Relaxed structures from a DFT study of Al on W's site in a stack of amorphous Al2O3 between W(110) electrodes with 6.2 more O per nm²

They can include metastable forms and reference structures, such as a clean host or a free molecule. Learned potentials proposed many of the starting structures, and made any amorphous part.

A periodic cell (Al67O113W79), relaxed in r2SCAN:
259
Lattice="10.3903 0 0 -0.9665 10.9352 0 0.2203 -0.4904 27.9733" pbc="T T T"
W 0.653 0.255 0
W 0.178 5.721 0.008
W 5.214 6.956 0.042
W 5.05 9.597 0.013
W 3.16 2.228 0.127
W 0.538 2.847 0.067
W 5.673 4.16 0.086
W 2.673 7.642 0.079
W 8.966 10.06 2.14
W 4.62 0.475 2.204
W 1.973 1.166 2.234
W 9.669 1.878 2.188
W 7.049 2.521 2.214
W 4.355 3.227 2.24
W 1.697 3.933 2.196
W 9.429 4.61 2.177
W 6.785 5.256 2.197
W 1.458 6.655 2.205
W 9.217 7.335 2.173
W 6.551 7.994 2.154
W 1.234 9.381 2.178
W 6.292 10.716 2.157
W 4.118 5.95 2.26
W 3.885 8.685 2.26
W 0.744 0.144 4.432
W 8.485 0.827 4.431
W 0.248 5.616 4.435
W 7.992 6.295 4.419
W 0.003 8.358 4.425
W 7.75 9.031 4.406
W 5.088 9.71 4.437
W 5.815 1.51 4.454
W 3.158 2.186 4.469
W 0.504 2.885 4.452
W 8.227 3.578 4.457
W 5.589 4.242 4.473
W 2.913 4.928 4.467
W 5.336 6.964 4.465
W 2.655 7.671 4.473
W 2.425 10.395 4.479
W 9.22 7.322 6.631
W 6.523 8 6.624
W 6.304 10.764 6.633
W 4.622 0.484 6.737
W 1.96 1.16 6.747
W 9.686 1.864 6.676
W 7.046 2.543 6.681
W 4.364 3.212 6.702
W 1.674 3.92 6.703
W 9.435 4.591 6.707
W 4.124 5.957 6.713
W 1.458 6.629 6.68
W 3.859 8.69 6.718
W 1.231 9.402 6.725
W 8.958 10.098 6.669
W 6.793 5.267 6.759
W -0.046 8.336 8.748
W 7.814 9.064 8.749
W 3.16 2.19 8.846
W 2.861 4.876 8.846
W 5.269 9.713 8.779
W 8.445 0.971 8.894
W 5.747 1.54 8.915
W 5.607 4.148 8.905
W 7.966 6.463 8.872
W 5.332 7.086 8.92
W 2.556 7.671 8.926
W 0.485 2.817 8.966
W 8.25 3.607 8.982
W 0.72 0.183 9.055
Al 0.161 5.693 9.084
W 2.389 10.294 9.122
O 6.791 0.418 10.239
O 2.135 3.412 10.227
O 4.447 5.239 10.168
O 1.689 5.898 10.197
O 9.271 9.472 10.22
O 10.062 4.223 10.27
O 4.209 1.148 10.442
O 6.762 6.679 10.447
O 10.024 1.349 10.457
O 7.074 3.927 10.544
O 2.003 -0.18 10.59
O 2.682 8.877 10.852
Al 4.395 8.374 10.996
Al 1.088 4.419 11.552
Al 6.923 -0.024 11.92
Al 4.292 5.343 11.895
Al 1.248 9.584 11.934
Al 8.79 9.637 11.935
O 8.618 -0.019 12.213
Al 4.068 1.088 12.235
Al 6.871 6.908 12.23
O 4.94 6.969 12.201
O 8.276 8.026 12.235
O 5.314 9.311 12.215
Al 9.786 1.569 12.303
Al 7.246 3.982 12.395
O 0.799 2.797 12.472
O 5.397 4.197 12.526
O 0.738 7.955 12.481
O 2.729 5.275 12.633
O 7.993 5.586 12.649
O 8.325 2.563 12.69
O 0.333 5.563 12.704
Al 9.474 6.773 12.801
O 5.754 0.874 12.921
O -0.27 10.321 12.864
O 2.427 10.517 12.951
O 3.504 2.525 13.141
Al 1.779 6.697 13.189
Al 5.004 8.242 13.672
Al 1.842 2.559 13.849
O 3.233 8.044 13.836
Al 4.934 3.4 14.086
O 6.453 7.277 14.098
O 9.873 1.204 14.175
O 6.791 3.651 14.295
Al 8.373 2.145 14.481
O 9.316 7.334 14.531
Al 2.495 9.526 14.466
Al 0.7 -0.096 14.712
Al 5.755 0.364 14.672
O 5.373 9.59 14.832
O 2.033 1.12 14.862
O 1.555 6.529 15.034
O 0.887 9.258 15.045
O 4.859 1.929 15.211
O 1.466 3.692 15.2
O 4.123 4.516 15.311
Al 7.732 7.346 15.299
O 7.177 1.17 15.432
O 8.956 3.482 15.517
Al 2.441 5.105 15.55
Al 0.295 7.692 15.592
O 3.298 10.592 15.622
Al 7.504 4.429 15.718
Al 3.335 1.127 16.067
Al 0.073 3.57 16.388
O 7.919 5.975 16.37
O 7.374 8.683 16.413
O -0.783 10.554 16.419
Al 5.677 9.146 16.54
Al 6.127 2.048 16.693
O 6.282 3.789 16.76
Al 4.619 4.279 17.127
O 4.491 8.025 17.128
O 0.197 5.122 17.235
O 9.803 7.796 17.159
O 2.844 5.234 17.3
Al 8.778 9.293 17.34
O 0.124 2.303 17.473
O 4.367 2.331 17.489
O 2.408 0.734 17.556
Al 0.507 0.713 17.923
O 5.373 10.225 17.927
Al 9.107 6.125 17.955
O 7.118 1.722 18.081
Al 3.779 6.754 18.123
O 5.194 5.621 18.195
O 2.42 8.274 18.382
O 8.261 10.548 18.452
Al 1.458 5.258 18.618
Al 3.888 9.352 18.599
O 8.212 4.575 18.678
Al 3.534 1.334 18.752
Al 7.648 0.243 18.924
O 7.836 6.956 19.101
Al 7.704 2.969 19.221
Al 6.637 5.402 19.264
O 0.218 6.429 19.296
Al 1.002 8.069 19.437
O 4.18 -0.107 19.6
O 2.909 6.063 19.568
O -0.049 9.386 19.624
O 0.962 1.094 19.74
O 6.085 3.616 19.744
O 0.917 4.083 19.826
O 4.564 8.266 19.907
O 3.322 2.582 19.955
O 8.469 1.651 20.075
Al 1.574 2.589 20.406
O 6.182 10.534 20.593
Al 0.88 -0.317 20.831
Al 3.35 7.219 20.811
Al -0.185 5.226 20.866
Al 7.865 7.155 20.884
Al 4.836 3.188 20.957
O 6.48 6.006 20.994
O 1.783 7.998 21.085
Al 5.508 9.027 21.28
Al 4.017 0.067 21.435
O 9.012 4.098 21.427
Al 8.326 0.654 21.487
O 9.459 6.813 21.535
O 3.934 4.545 21.786
O 9.808 -0.281 21.865
O 2.267 0.178 21.917
O 4.838 1.605 21.865
O 7.169 8.479 21.871
O 1.144 5.568 22.036
O 4.005 9.655 22.128
O 1.657 2.764 22.171
O 6.169 3.75 22.339
O 4.384 7.156 22.252
Al 5.396 5.538 22.384
Al 0.716 7.323 22.382
Al 2.323 4.386 22.515
Al 7.921 3.493 22.559
O 7.601 1.718 22.685
Al 8.48 9.154 23.116
O -0.109 8.677 23.2
Al 5.89 2.031 23.281
Al 1.522 1.332 23.394
Al 3.629 8.426 23.504
O 2.163 7.253 23.727
O 5.913 5.848 24.067
O 0.012 2.149 24.209
O 7.579 10.426 24.157
O 5.704 0.501 24.253
O 3.085 1.646 24.27
O 8.035 3.814 24.313
O 2.57 4.539 24.251
O 8.137 7.791 24.35
O 5.288 8.649 24.365
O 2.543 9.668 24.394
O 0.943 -0.07 24.456
O 5.28 3.137 24.633
O -0.104 5.337 24.668
Al 0.788 9.255 24.75
Al 5.943 10.279 24.831
Al 4.066 0.31 24.909
Al 9.712 3.624 24.936
Al 1.581 6.029 24.926
Al 6.5 7.323 24.908
Al 3.54 3.241 24.989
Al 9.758 0.573 25.099
Al 6.495 4.479 25.211
Al 9.208 6.703 25.373
O 0.403 7.596 25.569
O 7.657 5.838 25.867
O 8.662 1.572 26.182
O 5.136 4.882 26.547
O 6.872 -0.354 26.606
O 2.773 3.019 26.555
O 2.172 5.748 26.604
O 6.331 7.917 26.639
O 1.036 9.676 26.632
O 8.775 10.193 26.552
O 4.257 0.492 26.653
O 10.189 3.593 26.681
W 0.23 7.854 27.742
W 8.351 2.933 27.844
W 8.629 0.352 27.872
W 3.207 4.469 27.942
W 8.211 5.769 27.904
W 8.107 8.429 27.926
W 5.942 1.006 27.961
W 2.645 9.769 27.962

A periodic cell (Al67O113W79), relaxed in r2SCAN:
259
Lattice="10.3903 0 0 -0.9665 10.9352 0 0.2203 -0.4904 27.9733" pbc="T T T"
W 0.659 0.251 -0.002
W 0.184 5.722 0.004
W 5.216 6.952 0.039
W 5.05 9.591 0.009
W 3.162 2.222 0.121
W 0.546 2.848 0.056
W 5.671 4.152 0.087
W 2.673 7.633 0.076
W 8.97 10.05 2.137
W 4.619 0.468 2.199
W 1.974 1.16 2.228
W 9.668 1.868 2.184
W 7.048 2.51 2.213
W 4.355 3.219 2.236
W 1.697 3.923 2.19
W 9.431 4.599 2.169
W 6.786 5.248 2.192
W 1.461 6.647 2.2
W 9.22 7.325 2.17
W 6.553 7.983 2.15
W 1.235 9.374 2.176
W 6.291 10.706 2.154
W 4.117 5.94 2.261
W 3.887 8.676 2.255
W 0.741 0.137 4.425
W 8.487 0.812 4.424
W 0.508 2.875 4.449
W 8.225 3.565 4.444
W 0.254 5.604 4.427
W 7.991 6.285 4.415
W 0.007 8.347 4.424
W 7.754 9.016 4.403
W 5.091 9.697 4.431
W 5.811 1.502 4.45
W 3.155 2.181 4.467
W 5.588 4.231 4.471
W 2.92 4.916 4.468
W 5.336 6.954 4.471
W 2.659 7.66 4.473
W 2.425 10.385 4.472
W 9.235 7.303 6.632
W 6.53 7.983 6.63
W 6.301 10.743 6.628
W 4.623 0.469 6.717
W 1.951 1.146 6.741
W 9.679 1.845 6.663
W 7.045 2.525 6.671
W 4.357 3.213 6.711
W 1.68 3.916 6.734
W 9.441 4.571 6.675
W 4.118 5.929 6.727
W 1.48 6.612 6.657
W 3.871 8.677 6.711
W 1.225 9.397 6.71
W 8.96 10.075 6.668
W 6.795 5.253 6.752
W 7.829 9.05 8.749
W 3.17 2.168 8.822
W 2.602 7.702 8.847
W 0.001 8.29 8.753
W 5.254 9.688 8.781
W 8.444 0.936 8.876
W 5.749 1.504 8.896
W 0.472 2.828 8.919
W 5.625 4.121 8.909
Al 0.18 5.647 8.916
W 7.973 6.433 8.868
W 5.345 7.042 8.939
W 0.704 0.157 9.042
W 8.246 3.603 8.959
W 2.926 4.917 9.065
W 2.399 10.324 9.116
O 2.061 3.249 10.142
O 6.799 0.387 10.22
O -0.271 4.304 10.249
O 4.629 5.297 10.171
O 9.282 9.43 10.214
O 4.211 1.143 10.436
O 10.007 1.327 10.434
O 6.814 6.701 10.438
O 7.084 3.88 10.532
O 1.028 10.745 10.564
O 2.67 8.882 10.822
Al 4.366 8.355 11.01
O 2.412 5.404 11.114
Al 0.975 4.351 11.595
Al 6.913 -0.028 11.918
Al 1.239 9.582 11.932
Al 8.786 9.594 11.938
Al 4.036 5.357 11.986
O 8.611 -0.054 12.188
Al 4.058 1.114 12.237
Al 6.843 6.867 12.242
O 4.878 6.979 12.165
O 8.273 7.986 12.234
O 5.296 9.316 12.195
Al 9.769 1.509 12.305
Al 7.2 3.969 12.398
O 0.778 2.765 12.484
O 5.337 4.255 12.514
O 0.733 7.949 12.489
O 8.003 5.557 12.635
O 8.309 2.539 12.666
O 0.398 5.548 12.787
Al 9.491 6.75 12.835
O -0.285 10.342 12.831
O 5.746 0.88 12.902
O 2.395 10.555 12.937
O 3.483 2.559 13.121
Al 1.801 6.755 13.312
O 3.021 5.46 13.508
Al 4.969 8.247 13.658
O 3.199 8.139 13.835
Al 1.839 2.582 13.874
Al 4.935 3.435 14.089
O 6.42 7.266 14.076
O 9.85 1.185 14.166
O 6.795 3.651 14.279
Al 8.372 2.158 14.47
O 9.285 7.357 14.543
Al 2.45 9.588 14.477
Al 0.686 -0.079 14.72
Al 5.751 0.369 14.659
O 5.367 9.596 14.815
O 2.029 1.135 14.871
O 0.834 9.311 15.035
O 1.505 6.627 15.143
O 4.869 1.922 15.183
O 1.511 3.743 15.188
Al 2.596 5.183 15.305
Al 7.697 7.349 15.294
O 7.185 1.165 15.417
O 4.243 4.43 15.426
O 8.979 3.5 15.483
Al 0.255 7.74 15.628
O 3.293 10.608 15.632
Al 7.511 4.423 15.719
Al 3.345 1.159 16.075
Al 0.114 3.626 16.351
O 7.887 5.982 16.37
O 7.35 8.697 16.4
O -0.817 10.586 16.425
Al 5.655 9.156 16.528
Al 6.142 2.027 16.681
O 6.344 3.756 16.805
O 4.485 8.028 17.128
Al 4.657 4.247 17.158
O 0.131 5.143 17.247
O 2.824 5.291 17.216
O 9.764 7.832 17.186
Al 8.743 9.319 17.338
O 0.157 2.344 17.436
O 4.394 2.283 17.486
O 2.402 0.739 17.555
Al 0.508 0.751 17.902
O 5.366 10.222 17.929
Al 9.089 6.141 17.96
Al 3.74 6.715 18.046
O 7.126 1.703 18.075
O 5.19 5.616 18.198
O 2.412 8.29 18.384
O 8.254 10.556 18.474
Al 1.447 5.276 18.55
Al 3.891 9.33 18.598
O 8.206 4.595 18.723
Al 3.539 1.312 18.751
Al 7.639 0.239 18.925
O 7.814 6.973 19.105
Al 7.684 2.973 19.192
Al 6.627 5.416 19.271
O 0.22 6.443 19.299
Al 1.003 8.076 19.441
O 2.911 6.065 19.535
O 4.18 -0.119 19.61
O 0.951 1.105 19.732
O 6.07 3.612 19.739
O -0.057 9.378 19.663
O 0.935 4.104 19.801
O 3.324 2.571 19.945
O 4.579 8.286 19.927
O 8.467 1.689 20.08
Al 1.57 2.605 20.381
O 6.186 10.561 20.601
Al 0.874 -0.3 20.826
Al -0.17 5.236 20.842
Al 3.361 7.213 20.779
Al 4.826 3.177 20.945
Al 7.864 7.163 20.883
O 6.481 6.008 21.007
O 1.8 8 21.088
Al 5.514 9.057 21.273
Al 4.015 0.063 21.433
Al 8.336 0.682 21.479
O 9.063 4.109 21.479
O 9.458 6.821 21.534
O 3.936 4.529 21.784
O 9.81 -0.259 21.877
O 2.264 0.179 21.922
O 4.837 1.603 21.868
O 7.166 8.491 21.873
O 1.152 5.578 22.032
O 4.016 9.664 22.142
O 1.654 2.763 22.155
O 6.175 3.749 22.343
O 4.352 7.132 22.259
Al 5.387 5.535 22.38
Al 0.714 7.329 22.364
Al 2.319 4.384 22.495
Al 7.929 3.497 22.555
O 7.608 1.721 22.697
Al 8.479 9.161 23.105
O -0.115 8.675 23.201
Al 5.894 2.037 23.273
Al 1.523 1.325 23.376
Al 3.622 8.418 23.488
O 2.144 7.266 23.748
O 5.91 5.849 24.068
O 0.016 2.144 24.212
O 2.567 4.533 24.24
O 7.582 10.42 24.169
O 5.708 0.51 24.26
O 3.081 1.642 24.267
O 8.033 3.81 24.32
O 8.126 7.786 24.344
O 5.281 8.65 24.369
O 2.545 9.667 24.393
O 0.948 -0.073 24.462
O 5.277 3.139 24.634
O -0.102 5.335 24.667
Al 0.791 9.247 24.735
Al 5.941 10.282 24.825
Al 4.067 0.309 24.901
Al 9.715 3.622 24.923
Al 1.587 6.012 24.91
Al 6.486 7.334 24.893
Al 3.534 3.234 24.976
Al 9.762 0.569 25.092
Al 6.492 4.48 25.194
Al 9.2 6.696 25.341
O 0.373 7.604 25.58
O 7.672 5.822 25.873
O 8.668 1.562 26.19
O 5.148 4.877 26.548
O 6.873 -0.364 26.607
O 2.773 3.014 26.55
O 2.169 5.742 26.599
O 6.33 7.9 26.638
O 1.042 9.666 26.635
O 8.779 10.182 26.56
O 4.257 0.484 26.651
O 10.177 3.595 26.679
W 0.224 7.848 27.725
W 8.355 2.925 27.843
W 8.634 0.345 27.874
W 3.212 4.464 27.935
W 8.217 5.763 27.895
W 8.104 8.417 27.931
W 5.944 0.998 27.959
W 2.646 9.761 27.959

A periodic cell (Al66O113W80), relaxed in r2SCAN:
259
Lattice="10.3903 0 0 -0.9665 10.9352 0 0.2203 -0.4904 27.9733" pbc="T T T"
W 0.189 5.72 0
W 5.22 6.949 0.04
W 5.059 9.598 0.009
W 3.161 2.22 0.119
W 0.552 2.852 0.053
W 5.676 4.151 0.085
W 2.674 7.631 0.077
W 6.56 7.981 2.146
W 8.974 10.05 2.136
W 4.624 0.466 2.199
W 1.979 1.158 2.226
W 9.672 1.868 2.179
W 7.054 2.511 2.213
W 4.36 3.219 2.233
W 1.7 3.922 2.189
W 9.435 4.599 2.165
W 6.79 5.247 2.188
W 1.465 6.648 2.195
W 9.224 7.324 2.167
W 1.234 9.375 2.174
W 6.293 10.704 2.155
W 4.123 5.941 2.257
W 3.89 8.675 2.254
W 0.74 0.137 4.427
W 8.49 0.811 4.426
W 0.508 2.874 4.449
W 8.226 3.559 4.439
W 0.255 5.607 4.425
W 7.992 6.283 4.417
W 0.015 8.346 4.422
W 7.751 9.018 4.397
W 5.095 9.698 4.432
W 5.81 1.502 4.455
W 3.161 2.176 4.458
W 5.588 4.23 4.469
W 2.925 4.918 4.463
W 5.341 6.955 4.467
W 2.667 7.66 4.462
W 2.425 10.385 4.473
W 9.215 7.325 6.617
W 6.536 7.983 6.64
W 6.299 10.742 6.626
W 4.622 0.475 6.716
W 1.949 1.145 6.748
W 9.673 1.855 6.676
W 7.061 2.527 6.679
W 4.35 3.22 6.718
W 1.705 3.891 6.693
W 9.452 4.594 6.676
W 6.792 5.251 6.745
W 4.112 5.931 6.723
W 1.484 6.604 6.667
W 3.868 8.675 6.705
W 1.231 9.382 6.709
W 8.959 10.071 6.669
W 7.82 9.071 8.747
W 3.165 2.186 8.822
W 0.127 5.644 8.791
W -0.012 8.24 8.78
W 5.255 9.7 8.782
W 8.451 0.925 8.879
W 5.744 1.505 8.895
W 5.623 4.118 8.905
W 7.972 6.413 8.892
W 5.317 7.036 8.931
W 2.628 7.713 8.855
W 0.719 0.162 9.022
W 0.458 2.826 8.957
W 8.212 3.645 8.995
W 2.861 4.93 9.075
W 2.404 10.324 9.116
O 6.795 0.404 10.225
O 2.058 3.251 10.173
O 4.598 5.293 10.158
O 9.299 9.415 10.205
O 10.072 4.202 10.321
O 4.209 1.151 10.436
O 10.02 1.327 10.418
O 6.803 6.652 10.43
O 7.046 3.812 10.567
O 1.03 10.738 10.553
O 2.671 8.877 10.823
Al 4.372 8.364 11.009
O 2.404 5.413 11.137
Al 0.979 4.337 11.61
Al 6.917 -0.02 11.919
Al 1.238 9.579 11.928
Al 8.788 9.583 11.927
Al 4.034 5.36 11.988
O 8.619 -0.058 12.17
Al 4.06 1.117 12.236
Al 6.836 6.85 12.241
O 4.882 6.982 12.158
O 8.263 7.975 12.216
O 5.299 9.323 12.197
Al 9.775 1.497 12.311
Al 7.197 3.952 12.417
O 0.782 2.748 12.502
O 5.335 4.268 12.529
O 0.73 7.945 12.487
O 8 5.545 12.635
O 8.314 2.526 12.682
O 0.393 5.539 12.795
Al 9.486 6.742 12.826
O -0.287 10.339 12.821
O 5.747 0.883 12.906
O 2.393 10.557 12.931
O 3.487 2.559 13.128
Al 1.797 6.748 13.306
O 3.026 5.462 13.517
Al 4.971 8.25 13.656
O 3.201 8.141 13.83
Al 1.847 2.579 13.885
Al 4.932 3.438 14.098
O 6.419 7.263 14.074
O 9.845 1.164 14.174
O 6.792 3.646 14.286
Al 8.378 2.144 14.482
O 9.28 7.361 14.533
Al 2.449 9.587 14.47
Al 0.687 -0.087 14.723
Al 5.751 0.369 14.663
O 5.37 9.598 14.815
O 2.029 1.129 14.875
O 0.832 9.309 15.028
O 1.501 6.627 15.14
O 4.868 1.922 15.191
O 1.516 3.742 15.196
Al 2.597 5.187 15.31
Al 7.695 7.348 15.292
O 7.184 1.162 15.425
O 4.242 4.43 15.435
O 8.981 3.495 15.486
Al 0.25 7.739 15.62
O 3.292 10.604 15.629
Al 7.514 4.42 15.721
Al 3.347 1.154 16.078
Al 0.116 3.625 16.354
O 7.89 5.981 16.366
O 7.35 8.696 16.399
O -0.81 10.581 16.43
Al 5.657 9.159 16.528
Al 6.141 2.029 16.687
O 6.346 3.758 16.809
O 4.487 8.031 17.129
Al 4.659 4.248 17.165
O 0.131 5.143 17.25
O 2.823 5.299 17.219
O 9.763 7.83 17.181
Al 8.743 9.316 17.341
O 0.158 2.341 17.436
O 4.398 2.287 17.493
O 2.407 0.739 17.558
Al 0.51 0.749 17.904
O 5.366 10.226 17.928
Al 9.089 6.142 17.958
Al 3.742 6.72 18.048
O 7.128 1.706 18.079
O 5.19 5.62 18.201
O 2.414 8.295 18.384
O 8.252 10.555 18.474
Al 1.448 5.281 18.551
Al 3.893 9.335 18.598
O 8.208 4.599 18.723
Al 3.541 1.316 18.754
Al 7.64 0.242 18.926
O 7.816 6.977 19.103
Al 7.687 2.977 19.195
Al 6.628 5.419 19.272
O 0.221 6.448 19.298
Al 1.005 8.081 19.44
O 2.911 6.071 19.537
O 4.182 -0.115 19.611
O 0.952 1.108 19.732
O 6.072 3.616 19.741
O -0.056 9.383 19.659
O 0.935 4.109 19.801
O 3.323 2.575 19.947
O 4.581 8.291 19.927
O 8.471 1.692 20.081
Al 1.569 2.609 20.38
O 6.185 10.565 20.602
Al 0.875 -0.298 20.826
Al -0.17 5.241 20.84
Al 3.363 7.219 20.779
Al 4.827 3.183 20.945
Al 7.864 7.168 20.881
O 6.482 6.013 21.007
O 1.801 8.006 21.087
Al 5.515 9.061 21.274
Al 4.016 0.067 21.434
Al 8.337 0.685 21.48
O 9.06 4.115 21.476
O 9.459 6.827 21.532
O 3.936 4.535 21.783
O 9.811 -0.257 21.876
O 2.265 0.183 21.921
O 4.837 1.607 21.868
O 7.167 8.496 21.871
O 1.151 5.583 22.031
O 4.017 9.668 22.142
O 1.652 2.768 22.154
O 6.175 3.754 22.343
O 4.355 7.138 22.258
Al 5.388 5.54 22.379
Al 0.715 7.334 22.362
Al 2.319 4.389 22.493
Al 7.928 3.502 22.553
O 7.608 1.725 22.695
Al 8.479 9.164 23.102
O -0.113 8.68 23.198
Al 5.895 2.041 23.272
Al 1.524 1.329 23.374
Al 3.625 8.423 23.488
O 2.145 7.271 23.746
O 5.908 5.852 24.069
O 0.016 2.147 24.21
O 2.566 4.538 24.238
O 7.584 10.424 24.167
O 5.709 0.514 24.258
O 3.082 1.646 24.263
O 8.032 3.812 24.32
O 8.127 7.789 24.34
O 5.283 8.653 24.366
O 2.547 9.671 24.392
O 0.952 -0.069 24.462
O 5.275 3.142 24.633
O -0.102 5.338 24.665
Al 0.793 9.25 24.733
Al 5.943 10.285 24.822
Al 4.068 0.314 24.899
Al 9.715 3.625 24.921
Al 1.586 6.018 24.908
Al 6.488 7.335 24.893
Al 3.532 3.238 24.974
Al 9.765 0.572 25.091
Al 6.49 4.481 25.193
Al 9.201 6.699 25.337
O 0.375 7.607 25.575
O 7.672 5.826 25.868
O 8.673 1.564 26.19
O 2.768 3.012 26.547
O 5.145 4.876 26.549
O 6.875 -0.36 26.604
O 4.258 0.491 26.649
O 2.171 5.746 26.594
O 6.334 7.906 26.636
O 1.046 9.662 26.636
O 8.784 10.184 26.558
O 10.18 3.598 26.676
W 0.226 7.85 27.72
W 8.356 2.925 27.841
W 8.634 0.343 27.871
W 3.215 4.463 27.93
W 8.22 5.761 27.889
W 8.104 8.414 27.927
W 0.881 -0.241 27.97
W 5.945 0.997 27.957
W 2.655 9.761 27.96
